Relaxed crystal structures

CdTiO3 (R-3), relaxed in r2SCAN+U:
{"group": "R-3", "cell": {"a": 5.254, "c": 14.873}, "sites": [["Cd", "6c", 0, 0, 0.3634], ["Ti", "6c", 0, 0, 0.1502], ["O", "18f", 0.3215, 0.0445, 0.2407]]}

ZnTiO3 (Imma), relaxed in r2SCAN+U:
{"group": "Imma", "cell": {"a": 5.967, "b": 17.704, "c": 8.436}, "sites": [["Zn", "8h", 0, 0.0864, 0.6164], ["Zn", "4e", 0, 0.25, 0.3734], ["Zn", "4d", 0.25, 0.25, 0.75], ["Ti", "8h", 0, 0.1622, 0.995], ["Ti", "8g", 0.25, 0.0763, 0.25], ["O", "16j", 0.2401, 0.0931, 0.0226], ["O", "8i", 0.2187, 0.25, 1.0046], ["O", "8h", 0, 0.0094, 0.2675], ["O", "8h", 0, 0.1566, 0.2377], ["O", "8h", 0, 0.1685, 0.7697]]}
